Relaxed structures: Pnma SnS(100) on P4mm PbTiO3(210)

2 cells of SnS(100) on 1 of PbTiO3(210), with [010] along [001]; the film is strained by +4.3% and −1.6% in the plane and −0.6% along its normal. The learned potential PET-MAD placed the film on the substrate, for up to three pairs of terminations. DFT then relaxed up to 6 Å on each side of the interface, with the rest of the substrate held and the rest of the film rigid, and the same atoms of each slab alone.

The strained slab of Pnma SnS(100) alone (16 S and 16 Sn atoms), relaxed in r2SCAN+rVV10:
32
Lattice="4.1329 0 0 0 8.7102 0 0 0 33.6" pbc="T T F"
Sn 0.448 4.109 7.017
Sn 0.449 8.466 7.018
S 2.515 2.404 7.353
S 2.515 6.761 7.353
S 0.449 0.222 9.553
S 0.448 4.576 9.552
Sn 2.516 1.926 9.898
Sn 2.515 6.281 9.897
Sn 0.458 2.924 12.577
Sn 0.458 7.279 12.577
S 2.52 0.24 12.91
S 2.52 4.595 12.91
S 0.455 2.414 15.15
S 0.455 6.769 15.15
Sn 2.522 0.742 15.484
Sn 2.522 5.097 15.484
Sn 0.45 4.024 18.124
Sn 0.45 8.379 18.124
S 2.522 2.354 18.465
S 2.522 6.709 18.465
S 0.453 0.181 20.693
S 0.453 4.536 20.693
Sn 2.519 1.85 21.037
Sn 2.519 6.205 21.037
Sn 0.45 2.849 23.73
Sn 0.45 7.204 23.73
S 2.516 0.188 24.051
S 2.516 4.543 24.051
S 0.455 2.358 26.27
S 0.455 6.714 26.27
Sn 2.52 0.643 26.599
Sn 2.52 4.998 26.599

The interface (33 O, 11 Pb, 16 S, 16 Sn and 11 Ti atoms), relaxed in r2SCAN+rVV10:
87
Lattice="4.1329 0 0 0 8.7102 0 0 0 53.76" pbc="T T F"
O 0.549 2.516 6.595
O 2.388 7.176 6.987
Ti 2.258 2.722 7.052
Pb 0.102 8.415 7.639
O 2.443 4.346 7.726
Ti 2.212 6.16 8.431
O 2.506 1.66 8.473
O 0.398 6.185 8.631
O 2.563 7.834 9.525
Pb 0.036 3.622 9.583
Ti 2.231 0.823 10.329
O 0.466 0.871 10.288
O 2.557 5.187 10.347
O 2.568 2.607 11.164
Pb 0.001 6.95 11.156
O 2.542 0 12.066
O 0.443 4.355 12.066
Ti 2.231 4.355 12.066
Pb 0.016 1.742 12.937
O 2.542 6.097 12.937
O 2.542 3.484 13.809
O 0.443 7.839 13.809
Ti 2.231 7.839 13.809
O 2.542 0.871 14.68
Pb 0.016 5.226 14.68
O 0.443 2.613 15.551
Ti 2.231 2.613 15.551
O 2.542 6.968 15.551
Pb 0.016 0 16.422
O 2.542 4.355 16.422
O 2.542 1.742 17.293
O 0.443 6.097 17.293
Ti 2.231 6.097 17.293
Pb 0.016 3.484 18.164
O 2.542 7.839 18.164
O 0.443 0.871 19.035
Ti 2.231 0.871 19.035
O 2.542 5.226 19.035
O 2.541 2.612 19.899
Pb 0.001 6.957 19.929
O 2.552 0.023 20.788
O 0.446 4.341 20.751
Ti 2.206 4.37 20.752
Pb 0.037 1.673 21.568
O 2.549 6.075 21.63
O 2.508 3.473 22.51
Ti 2.248 7.732 22.563
O 0.441 7.855 22.553
O 2.541 0.773 23.519
Pb 3.96 5.155 23.743
Ti 2.18 2.592 24.094
O 0.405 2.372 24.209
O 2.57 6.955 24.226
Pb 0.124 8.617 24.913
O 2.535 3.983 25.219
Sn 2.466 4.806 27.308
Sn 2.427 0.519 27.706
S 0.42 3.129 27.776
S 0.395 7.573 27.98
S 2.474 1.103 30.117
S 2.474 5.279 30.208
Sn 0.414 2.857 30.364
Sn 0.405 6.906 30.579
Sn 2.478 3.742 33.115
Sn 2.478 8.097 33.115
S 0.407 1.057 33.449
S 0.407 5.412 33.449
S 2.475 3.231 35.689
S 2.475 7.587 35.689
Sn 0.409 1.56 36.023
Sn 0.409 5.915 36.023
Sn 2.471 0.486 38.663
Sn 2.471 4.841 38.663
S 0.409 3.172 39.004
S 0.409 7.527 39.004
S 2.474 0.998 41.232
S 2.474 5.354 41.232
Sn 0.407 2.668 41.576
Sn 0.407 7.023 41.576
Sn 2.471 3.667 44.269
Sn 2.471 8.022 44.269
S 0.403 1.006 44.59
S 0.403 5.361 44.59
S 2.475 3.176 46.809
S 2.475 7.531 46.809
Sn 0.407 1.461 47.137
Sn 0.407 5.816 47.137
